Relaxed point defects in TbCuTeS (P21/c)

Each is one defect in a periodic cell, named by the atoms that it adds and removes. Nearby atoms may have rearranged, and its site needn't be the most stable one. Unless it was free, the lattice is the bulk crystal's, which may come from another functional.

Tb in place of one Te atom (Cu12S12Tb13Te11, charge +5), loosely relaxed in r2SCAN:
48
Lattice="-6.3051 7.4484 -0.3066 7.0607 0 -7.0627 -5.5495 -7.4484 -7.6759" pbc="T T T"
Tb -2.619 0.109 -13.333
Tb -1.66 -3.561 -13.059
Tb 1.722 -3.689 -11.913
Cu -5.682 0.977 -11.796
S -1.417 -5.601 -11.262
S -1.605 1.775 -11.285
S -2.533 -1.697 -11.229
Cu -4.713 -1.216 -11.153
Cu 1.585 -1.044 -10.626
Te -6.168 -2.817 -9.831
Tb -3.055 -3.881 -9.558
Tb -7.719 -0.09 -9.586
Te -4.595 0.953 -9.533
Te 0.264 -2.923 -9.394
Te -4.588 -6.555 -9.209
Tb -1.364 -0.17 -9.193
Tb -2.742 3.513 -9.188
Te 1.704 0.823 -8.939
Cu -6.082 -4.754 -8.146
S -9.197 -1.933 -8.004
Cu -5.959 2.454 -7.961
S -8.176 1.972 -7.767
Cu -5.008 -2.23 -7.662
Cu 0.257 2.603 -7.728
S -2.805 -2.064 -7.524
S -1.839 1.855 -7.349
S 4.425 2.026 -7.22
S 3.417 -1.957 -7.124
Cu 1.27 4.851 -7.063
Cu 1.258 -2.664 -6.997
Te -0.085 6.77 -5.993
Te -6.5 -1.116 -5.95
Te -0.131 -0.825 -5.736
Tb -3.28 0.033 -5.747
Te -4.871 2.762 -5.606
Tb -1.425 -3.608 -5.467
Tb 2.825 0.195 -5.531
Tb -1.765 3.906 -5.39
Te 1.159 2.895 -5.276
Cu -6.437 1.162 -4.324
S -3.415 -2.094 -3.95
Cu -0.102 1.099 -3.897
S -3.287 5.739 -3.888
S -2.268 1.656 -3.741
Cu 0.853 -1.141 -3.334
Te -6.837 4.545 -2.402
Tb -3.822 3.534 -2.26
Tb -2.093 -0.159 -1.719

Tb in place of one Te atom (Cu12S12Tb13Te11, charge -1), loosely relaxed in r2SCAN:
48
Lattice="-6.3051 7.4484 -0.3066 7.0607 0 -7.0627 -5.5495 -7.4484 -7.6759" pbc="T T T"
Tb -2.862 0.28 -13.321
Tb -1.105 -3.576 -12.903
Cu 0.842 -6.024 -11.875
S -1.866 1.956 -11.331
S -1.444 -5.78 -11.2
S -2.576 -1.654 -11.237
Cu -4.794 -0.949 -11.162
Cu 1.584 -0.995 -10.678
Te -6.118 -2.902 -10.039
Tb -3.09 -3.948 -9.557
Te 0.295 -3.015 -9.632
Tb -7.572 -0.195 -9.521
Tb -2.965 3.491 -9.273
Te -4.697 -6.567 -9.159
Tb -1.445 -0.162 -9.174
Te -4.54 0.703 -9.175
Te 1.623 0.891 -9.001
Cu -5.898 2.552 -8.043
S -9.184 -1.966 -7.887
S -8.105 1.949 -7.835
Cu 0.29 2.65 -7.672
Cu -5.305 -2.83 -7.632
S -3.004 -2.245 -7.403
S -1.83 1.947 -7.393
Cu -5.95 -5.178 -7.17
S 3.348 -1.963 -7.158
S 4.403 1.974 -7.219
Cu 1.175 -2.631 -7.087
Cu 1.257 4.864 -7.107
Te -6.413 -0.925 -6.024
Tb -3.38 0.049 -5.911
Te -0.229 6.583 -5.935
Te -0.149 -0.798 -5.814
Te -4.908 2.758 -5.613
Tb -1.379 -3.568 -5.535
Tb 2.873 0.182 -5.525
Tb -1.734 3.888 -5.405
Te 1.343 2.897 -5.282
Tb -4.747 -3.61 -5.136
Cu -6.677 1.175 -4.33
Cu -0.089 1.189 -3.937
S -3.33 5.746 -3.856
S -3.264 -1.774 -3.803
S -2.294 1.65 -3.799
Cu 0.803 -1.072 -3.323
Te -6.868 4.521 -2.461
Tb -3.771 3.568 -2.19
Tb -2.112 -0.164 -1.749

Tb in place of one Te atom (Cu12S12Tb13Te11, charge -3), loosely relaxed in r2SCAN:
48
Lattice="-6.3051 7.4484 -0.3066 7.0607 0 -7.0627 -5.5495 -7.4484 -7.6759" pbc="T T T"
Tb -2.865 0.295 -13.332
Tb -1.075 -3.574 -12.96
Cu 0.861 -6.009 -11.896
S -2.609 -1.596 -11.293
S -1.953 1.997 -11.334
S -1.449 -5.812 -11.248
Cu -4.787 -0.849 -11.135
Cu 1.492 -0.924 -10.68
Te -6.082 -2.876 -10.098
Te 0.206 -3.06 -10.044
Tb -2.982 -3.925 -9.604
Tb -7.586 -0.195 -9.527
Tb -3.177 3.524 -9.27
Tb -1.505 -0.096 -9.24
Te -4.631 -6.533 -9.145
Te -4.606 0.75 -9.097
Te 1.596 0.792 -8.822
Cu -5.968 2.787 -8.235
S -9.197 -1.969 -7.927
S -8.077 1.96 -7.87
Cu -5.304 -2.889 -7.701
Cu 0.272 2.649 -7.668
S -2.976 -2.227 -7.431
S -1.871 1.976 -7.396
Cu -5.917 -5.204 -7.167
S 4.437 1.951 -7.235
S 3.369 -2.002 -7.128
Cu 1.245 4.852 -7.117
Cu 1.302 -2.833 -6.764
Te -6.38 -0.87 -6.113
Tb -3.355 0.092 -5.892
Te -0.221 6.582 -5.938
Te -0.098 -0.847 -5.783
Tb -1.247 -3.646 -5.598
Tb 2.852 0.15 -5.548
Tb -1.752 3.875 -5.376
Te 1.355 2.899 -5.274
Tb -4.709 -3.555 -5.199
Te -4.857 2.728 -5.115
Cu -6.807 1.117 -4.315
Cu -0.012 1.115 -3.951
S -3.334 -1.708 -3.774
S -2.196 1.602 -3.767
S -3.31 5.744 -3.838
Cu 0.83 -1.101 -3.263
Te -6.901 4.519 -2.447
Tb -3.801 3.493 -2.201
Tb -2.077 -0.181 -1.721

Tb in place of one Te atom (Cu12S12Tb13Te11, charge +2, atomic moments summing to 0.7 μB), loosely relaxed in r2SCAN:
48
Lattice="-6.3051 7.4484 -0.3066 7.0607 0 -7.0627 -5.5495 -7.4484 -7.6759" pbc="T T T"
Tb -2.797 0.199 -13.405
Tb -1.264 -3.555 -12.966
Tb 2.139 -3.785 -11.879
Cu 0.671 -6.19 -11.83
S -1.688 1.9 -11.39
S -2.584 -1.649 -11.3
S -1.523 -5.731 -11.237
Cu -4.813 -1.129 -11.159
Cu 1.603 -1.024 -10.699
Te -6.13 -2.889 -9.835
Te -4.593 1.039 -9.704
Tb -3.08 -3.895 -9.604
Tb -7.628 -0.156 -9.567
Te 0.192 -2.904 -9.53
Tb -1.441 -0.139 -9.264
Te -4.655 -6.533 -9.168
Tb -2.776 3.573 -9.195
Te 1.632 0.862 -9.004
Cu -5.941 2.512 -8.086
S -9.209 -1.953 -7.924
S -8.155 1.982 -7.829
Cu 0.267 2.623 -7.675
Cu -5.131 -2.82 -7.472
S -2.917 -2.115 -7.496
S -1.844 1.866 -7.378
S 4.396 1.988 -7.22
Cu -5.965 -5.246 -7.086
Cu 1.179 -2.637 -7.09
S 3.349 -1.959 -7.12
Cu 1.247 4.857 -7.094
Te -6.382 -0.986 -6.05
Te -0.231 6.615 -5.963
Tb -3.328 0.039 -5.784
Te -0.126 -0.795 -5.744
Te -4.877 2.775 -5.686
Tb -1.356 -3.566 -5.57
Tb 2.822 0.199 -5.536
Te 1.283 2.92 -5.281
Tb -1.721 3.914 -5.348
Cu -6.523 1.19 -4.367
Cu -0.101 1.199 -3.909
S -3.319 5.725 -3.852
S -3.276 -1.868 -3.827
S -2.293 1.671 -3.766
Cu 0.825 -1.058 -3.301
Te -6.844 4.523 -2.429
Tb -3.804 3.545 -2.195
Tb -2.089 -0.16 -1.724

Tb in place of one Te atom (Cu12S12Tb13Te11, charge -2, atomic moments summing to 0.7 μB), loosely relaxed in r2SCAN:
48
Lattice="-6.3051 7.4484 -0.3066 7.0607 0 -7.0627 -5.5495 -7.4484 -7.6759" pbc="T T T"
Tb -2.835 0.244 -13.345
Tb -1.086 -3.583 -12.944
Cu 0.838 -6.024 -11.88
S -2.6 -1.618 -11.287
S -1.872 1.957 -11.348
S -1.459 -5.813 -11.234
Cu -4.796 -0.911 -11.14
Cu 1.508 -0.941 -10.697
Te -6.101 -2.898 -10.073
Te 0.218 -3.056 -10.007
Tb -3.024 -3.935 -9.614
Tb -7.596 -0.197 -9.529
Tb -3.129 3.556 -9.268
Tb -1.495 -0.159 -9.228
Te -4.609 0.789 -9.197
Te -4.637 -6.557 -9.116
Te 1.587 0.806 -8.876
Cu -5.96 2.776 -8.201
S -9.188 -1.977 -7.916
S -8.092 1.974 -7.854
Cu -5.307 -2.882 -7.68
Cu 0.271 2.646 -7.662
S -2.982 -2.201 -7.456
S -1.871 1.957 -7.417
Cu -5.941 -5.199 -7.155
S 4.418 1.943 -7.23
S 3.371 -1.995 -7.123
Cu 1.251 4.861 -7.108
Cu 1.274 -2.771 -6.811
Te -6.393 -0.867 -6.112
Tb -3.373 0.091 -5.877
Te -0.224 6.578 -5.906
Te -0.114 -0.82 -5.782
Tb -1.26 -3.618 -5.606
Tb 2.848 0.158 -5.538
Tb -1.75 3.877 -5.37
Te 1.353 2.896 -5.279
Tb -4.727 -3.562 -5.176
Te -4.843 2.773 -5.177
Cu -6.719 1.156 -4.3
Cu -0.001 1.135 -3.917
S -3.323 -1.718 -3.778
S -2.198 1.605 -3.773
S -3.321 5.745 -3.832
Cu 0.815 -1.106 -3.278
Te -6.909 4.525 -2.427
Tb -3.803 3.497 -2.216
Tb -2.069 -0.167 -1.732

Tb in place of one Cu atom (Cu11S12Tb13Te12, charge +2), loosely relaxed in r2SCAN:
48
Lattice="-6.3051 7.4484 -0.3066 7.0607 0 -7.0627 -5.5495 -7.4484 -7.6759" pbc="T T T"
Tb -2.723 0.195 -13.248
Tb -1.111 -3.571 -12.882
Te 1.978 -4.447 -12.813
Cu -5.532 1.151 -11.7
S -1.443 -5.761 -11.248
S -2.525 -1.724 -11.215
Cu -4.715 -1.176 -11.063
S -1.621 1.774 -11.138
Cu 1.636 -1.124 -10.642
Te -6.189 -3.081 -10.117
Tb -2.917 -4.012 -9.678
Tb -7.835 -0.154 -9.606
Te 0.23 -2.979 -9.465
Tb -3.056 3.539 -9.488
Te -4.588 -6.675 -9.273
Tb -1.244 -0.186 -9.19
Te -4.754 0.677 -9.204
Te 1.706 0.787 -8.876
Cu -6.024 -4.865 -8.141
S -9.156 -1.993 -7.874
Cu -6.033 2.593 -7.95
S -8.212 1.986 -7.808
Tb -5.184 -2.064 -7.692
Cu 0.322 2.581 -7.655
S -2.646 -2.025 -7.558
S -1.867 1.959 -7.495
S 3.394 -2.024 -7.216
S 4.409 2.003 -7.236
Cu 1.197 -2.604 -7.038
Cu 1.25 4.841 -7.02
Te -0.168 6.638 -5.798
Te -0.166 -0.821 -5.748
Te -6.682 -0.658 -5.748
Tb -3.233 0.232 -5.731
Tb 2.853 0.138 -5.605
Te -4.931 2.859 -5.587
Tb -1.722 3.896 -5.478
Tb -1.668 -3.574 -5.423
Te 1.359 2.871 -5.268
Cu -6.413 1.35 -4.122
Cu -0.076 1.133 -3.975
S -3.324 5.693 -3.915
S -3.267 -1.762 -3.841
S -2.26 1.715 -3.752
Cu 0.805 -1.192 -3.361
Te -6.904 4.53 -2.347
Tb -3.908 3.517 -2.218
Tb -2.097 -0.19 -1.775

Tb in place of one Cu atom (Cu11S12Tb13Te12, charge +1, atomic moments summing to 0.6 μB), loosely relaxed in r2SCAN:
48
Lattice="-6.3051 7.4484 -0.3066 7.0607 0 -7.0627 -5.5495 -7.4484 -7.6759" pbc="T T T"
Tb -2.718 0.193 -13.259
Tb -1.114 -3.571 -12.851
Te 2.001 -4.455 -12.786
Cu -5.529 1.146 -11.699
S -1.442 -5.78 -11.246
S -2.523 -1.688 -11.228
Cu -4.723 -1.176 -11.059
S -1.611 1.77 -11.14
Cu 1.618 -1.113 -10.632
Te -6.204 -3.082 -10.128
Tb -2.88 -3.984 -9.7
Tb -7.843 -0.15 -9.613
Te 0.234 -2.979 -9.462
Tb -3.05 3.546 -9.51
Te -4.585 -6.667 -9.271
Tb -1.257 -0.179 -9.198
Te -4.75 0.671 -9.188
Te 1.705 0.788 -8.856
Cu -6.019 -4.862 -8.132
S -9.18 -1.992 -7.871
Cu -6.028 2.589 -7.947
S -8.204 1.985 -7.803
Tb -5.154 -2.086 -7.701
S -2.624 -2.02 -7.576
Cu 0.319 2.59 -7.648
S -1.868 1.968 -7.495
S 3.391 -2.029 -7.221
S 4.415 2.008 -7.236
Cu 1.193 -2.61 -7.029
Cu 1.231 4.844 -7.012
Te -6.67 -0.663 -5.766
Tb -3.245 0.196 -5.76
Te -0.173 6.639 -5.801
Te -0.165 -0.828 -5.738
Tb 2.878 0.142 -5.598
Te -4.934 2.856 -5.574
Tb -1.739 3.891 -5.478
Tb -1.691 -3.58 -5.431
Te 1.366 2.871 -5.26
Cu -6.411 1.334 -4.122
Cu -0.077 1.134 -3.974
S -3.331 5.683 -3.92
S -3.279 -1.751 -3.839
S -2.27 1.703 -3.772
Cu 0.801 -1.181 -3.35
Te -6.906 4.532 -2.352
Tb -3.906 3.523 -2.207
Tb -2.11 -0.177 -1.779

Cu in place of one S atom (Cu13S11Tb12Te12, charge +1), loosely relaxed in r2SCAN:
48
Lattice="-6.3051 7.4484 -0.3066 7.0607 0 -7.0627 -5.5495 -7.4484 -7.6759" pbc="T T T"
Tb -2.845 0.112 -13.278
Tb -0.986 -3.586 -12.865
Te 2.148 -4.545 -12.699
Cu -5.606 1.186 -11.686
S -1.511 -5.739 -11.163
S -2.547 -1.697 -11.24
S -1.546 1.674 -11.237
Cu -4.749 -1.136 -11.04
Cu 1.623 -1.099 -10.71
Te -6.151 -2.906 -9.796
Tb -3.045 -3.837 -9.632
Tb -3.1 3.534 -9.581
Te 0.149 -2.88 -9.504
Tb -7.695 -0.199 -9.482
Te -4.471 -6.593 -9.188
Tb -1.333 -0.144 -9.19
Te -4.685 0.825 -9.239
Te 1.709 0.813 -8.942
Cu -6.059 2.739 -8.104
Cu -5.988 -4.859 -8.005
S -9.237 -2.035 -7.837
Cu 0.33 2.58 -7.658
S -2.836 -2.063 -7.558
Cu -5.039 -2.601 -7.462
S -1.873 1.994 -7.522
S 3.381 -2.039 -7.245
S 4.442 1.997 -7.205
Cu 1.177 -2.511 -7.072
Cu 1.166 4.868 -7.032
Cu -7.372 1.288 -6.829
Te -6.412 -0.931 -6.047
Tb -3.406 0.126 -5.904
Te -0.263 6.623 -5.766
Te -0.174 -0.793 -5.715
Te -5.021 2.835 -5.685
Tb 2.869 0.127 -5.577
Tb -1.704 3.872 -5.493
Tb -1.716 -3.501 -5.406
Te 1.375 2.889 -5.271
Cu -6.396 1.157 -4.282
Cu -0.045 1.195 -3.912
S -3.289 5.686 -3.886
S -3.267 -1.712 -3.839
S -2.266 1.714 -3.833
Cu 0.846 -1.125 -3.312
Te -6.882 4.526 -2.398
Tb -3.819 3.537 -2.192
Tb -2.084 -0.172 -1.785

Cu in place of one Te atom (Cu13S12Tb12Te11, charge +1), loosely relaxed in r2SCAN:
48
Lattice="-6.3051 7.4484 -0.3066 7.0607 0 -7.0627 -5.5495 -7.4484 -7.6759" pbc="T T T"
Tb -2.761 0.213 -13.313
Tb -1.093 -3.525 -12.862
Cu 1.883 -4.305 -12.556
Cu -5.517 1.22 -11.774
S -1.62 1.79 -11.295
S -1.457 -5.74 -11.206
S -2.576 -1.667 -11.234
Cu -4.803 -1.186 -11.09
Cu 1.595 -1.139 -10.755
Te -6.127 -2.926 -9.672
Tb -3.067 -3.902 -9.571
Te 0.207 -2.94 -9.522
Tb -7.647 -0.163 -9.465
Tb -3.039 3.551 -9.514
Te -4.611 0.828 -9.353
Te -4.609 -6.584 -9.199
Tb -1.364 -0.153 -9.213
Te 1.685 0.82 -8.993
Cu -5.98 2.569 -8.001
S -9.243 -1.979 -7.85
S -8.203 2.022 -7.776
Cu -5.949 -4.909 -7.69
Cu 0.322 2.581 -7.659
S -2.844 -2.036 -7.52
S -1.873 1.972 -7.497
Cu -5.046 -2.564 -7.33
S 3.379 -2.012 -7.224
S 4.436 2.012 -7.201
Cu 1.173 -2.572 -7.076
Cu 1.182 4.865 -7.042
Te -6.481 -0.866 -6.044
Tb -3.41 0.12 -5.86
Te -0.216 6.681 -5.835
Te -0.141 -0.776 -5.743
Tb 2.878 0.165 -5.563
Te -4.923 2.865 -5.628
Tb -1.562 -3.517 -5.481
Tb -1.719 3.895 -5.473
Te 1.344 2.922 -5.253
Cu -6.451 1.191 -4.315
S -3.293 -1.824 -3.911
Cu -0.065 1.19 -3.925
S -2.269 1.704 -3.816
S -3.252 5.729 -3.84
Cu 0.858 -1.134 -3.329
Te -6.892 4.549 -2.384
Tb -3.818 3.557 -2.189
Tb -2.126 -0.174 -1.8

Cu in place of one Te atom (Cu13S12Tb12Te11, charge -1), loosely relaxed in r2SCAN:
48
Lattice="-6.3051 7.4484 -0.3066 7.0607 0 -7.0627 -5.5495 -7.4484 -7.6759" pbc="T T T"
Tb -2.832 0.283 -13.215
Tb -0.878 -3.587 -12.808
Cu 2.003 -4.548 -12.655
Cu -5.426 1.338 -11.632
S -1.576 1.795 -11.277
S -2.557 -1.66 -11.229
S -1.434 -5.758 -11.137
Cu -4.776 -1.097 -11.064
Cu 1.613 -1.179 -10.759
Te -6.183 -2.908 -9.898
Tb -3.152 3.48 -9.651
Tb -3.16 -3.899 -9.519
Te 0.144 -2.894 -9.484
Tb -7.649 -0.183 -9.436
Te -4.633 -6.607 -9.252
Tb -1.38 -0.116 -9.207
Te -4.619 0.74 -9.154
Te 1.687 0.842 -9.023
Cu -5.996 2.589 -7.999
Cu -5.934 -4.842 -7.839
S -9.234 -1.986 -7.798
S -8.212 2.018 -7.764
Cu 0.331 2.595 -7.663
S -2.868 -2.003 -7.534
S -1.883 2.045 -7.516
Cu -4.982 -2.757 -7.196
S 3.377 -2.015 -7.226
S 4.455 2.017 -7.201
Cu 1.178 -2.578 -7.067
Cu 1.159 4.892 -7.02
Te -6.445 -0.894 -6.076
Tb -3.455 0.151 -5.954
Te -0.166 -0.763 -5.8
Te -0.232 6.709 -5.801
Te -4.967 2.904 -5.587
Tb -1.611 -3.489 -5.507
Tb 2.91 0.165 -5.543
Tb -1.68 3.933 -5.409
Te 1.387 2.893 -5.278
Cu -6.441 1.11 -4.353
Cu -0.083 1.188 -3.98
S -3.272 -1.794 -3.925
S -2.292 1.688 -3.842
S -3.308 5.76 -3.84
Cu 0.793 -1.133 -3.385
Te -6.895 4.552 -2.39
Tb -3.803 3.59 -2.159
Tb -2.129 -0.17 -1.79

Cu in place of one Tb atom (Cu13S12Tb11Te12, charge -2), relaxed in r2SCAN:
48
Lattice="-6.3051 7.4484 -0.3066 7.0607 0 -7.0627 -5.5495 -7.4484 -7.6759" pbc="T T T"
Tb -0.963 -3.503 -12.865
Te 2.109 -4.598 -12.644
Cu -5.684 1.036 -11.733
Cu -3.224 0.612 -11.569
S -1.533 -5.762 -11.192
S -2.516 -1.73 -11.24
Cu -4.77 -1.299 -11.201
S -1.386 1.801 -11.125
Cu 1.651 -1.133 -10.818
Te -6.154 -2.897 -9.74
Tb -3.075 -3.889 -9.623
Te 0.215 -2.877 -9.587
Tb -3.042 3.537 -9.636
Te -4.59 -6.653 -9.312
Tb -7.778 -0.16 -9.336
Te -4.66 0.772 -9.271
Tb -1.291 -0.175 -9.226
Te 1.746 0.813 -9.013
Cu -5.963 2.686 -8.105
Cu -5.935 -4.889 -7.987
S -9.221 -2.088 -7.887
S -8.141 2.109 -7.899
Cu 0.336 2.563 -7.721
S -2.868 -2.005 -7.599
S -1.871 1.987 -7.554
Cu -5.051 -2.613 -7.349
S 3.389 -2.04 -7.309
Cu 1.18 -2.519 -7.153
S 4.459 1.983 -7.214
Cu 1.187 4.84 -7.099
Te -6.45 -0.788 -6.173
Tb -3.434 0.134 -5.938
Te -0.29 6.569 -5.859
Te -0.188 -0.819 -5.815
Te -4.933 2.904 -5.694
Tb -1.731 -3.582 -5.566
Tb 2.925 0.116 -5.581
Tb -1.737 3.88 -5.517
Te 1.352 2.861 -5.327
Cu -6.295 1.133 -4.388
Cu -0.077 1.175 -3.988
S -3.219 -1.709 -3.902
S -2.285 1.705 -3.851
S -3.288 5.711 -3.86
Cu 0.82 -1.145 -3.431
Te -6.868 4.536 -2.436
Tb -3.804 3.563 -2.178
Tb -2.049 -0.16 -1.809

Cu in place of one Tb atom (Cu13S12Tb11Te12, charge -1, atomic moments summing to 0.8 μB), loosely relaxed in r2SCAN:
48
Lattice="-6.3051 7.4484 -0.3066 7.0607 0 -7.0627 -5.5495 -7.4484 -7.6759" pbc="T T T"
Tb -1.006 -3.504 -12.897
Te 2.116 -4.6 -12.659
Cu -3.237 0.595 -11.714
Cu -5.677 1.05 -11.713
S -1.524 -5.76 -11.2
S -2.484 -1.703 -11.237
Cu -4.733 -1.338 -11.201
S -1.42 1.794 -11.154
Cu 1.651 -1.144 -10.825
Te -6.147 -2.911 -9.748
Tb -3.047 -3.887 -9.611
Te 0.215 -2.868 -9.558
Tb -3.044 3.548 -9.608
Te -4.591 -6.652 -9.317
Tb -7.785 -0.158 -9.327
Te -4.638 0.788 -9.291
Tb -1.302 -0.16 -9.204
Te 1.724 0.821 -9.031
Cu -5.969 2.677 -8.099
Cu -5.931 -4.916 -7.97
S -9.235 -2.078 -7.897
S -8.143 2.099 -7.886
Cu 0.34 2.569 -7.709
S -2.874 -1.993 -7.596
S -1.866 1.992 -7.543
Cu -5.057 -2.608 -7.367
S 3.402 -2.014 -7.295
S 4.454 1.971 -7.221
Cu 1.203 -2.533 -7.125
Cu 1.187 4.855 -7.06
Te -6.446 -0.814 -6.167
Tb -3.429 0.141 -5.927
Te -0.178 -0.815 -5.819
Te -0.268 6.593 -5.845
Te -4.946 2.891 -5.687
Tb -1.711 -3.572 -5.569
Tb 2.914 0.118 -5.572
Tb -1.748 3.883 -5.504
Te 1.362 2.861 -5.326
Cu -6.323 1.12 -4.386
Cu -0.076 1.171 -3.988
S -3.224 -1.722 -3.905
S -2.282 1.702 -3.851
S -3.292 5.713 -3.853
Cu 0.812 -1.153 -3.427
Te -6.874 4.544 -2.411
Tb -3.811 3.56 -2.189
Tb -2.06 -0.159 -1.828
